Relaxed surfaces of La3Pd2Cu3 (P-62m)

Miller indices refer to the conventional cell with roughly a = 7.2 Å, c = 4.0 Å. A slab's termination, or an adsorbate's site, needn't be the most stable one. Unless it was free, the lattice is the bulk crystal's, which may come from another functional.

A (11-21) slab (12 Cu, 12 La and 8 Pd atoms), relaxed in RPBE with the first 12 atoms held:
32
Lattice="8.2934 0 0 -0.9446 8.2394 0 0 0 25.7142" pbc="T T F"
La 7.41 4.9 10.815
La 4.024 7.92 10.815
Pd 5.214 2.746 11.179
Pd 2.135 5.493 11.179
Cu 6.632 7.436 12.447
Cu 3.568 1.836 13.268
Cu 1.418 3.754 13.268
La 4.331 4.856 13.267
La 7.103 2.074 13.539
La 1.252 7.293 13.539
Pd 7.349 5.14 13.902
Pd 4.269 7.886 13.902
La 0.255 0.286 7.831
Cu 6.613 5.503 8.06
Cu 4.713 7.197 8.06
La 5.401 2.477 8.181
La 1.846 5.648 8.181
Pd 3.199 0.286 8.451
Pd -0.08 3.21 8.451
Cu 4.409 4.943 9.689
Cu 7.555 1.333 10.46
La 2.197 2.463 10.546
Cu 0.463 7.658 10.46
Cu 1.655 1.856 14.857
Cu 6.274 3.73 15.967
Cu 2.991 6.658 15.967
La 6.213 6.966 15.97
La 4.251 1.434 16.277
Pd 7.774 1.607 16.34
La 0.94 4.387 16.277
Cu 4.009 4.495 16.315
Pd 0.711 7.907 16.34
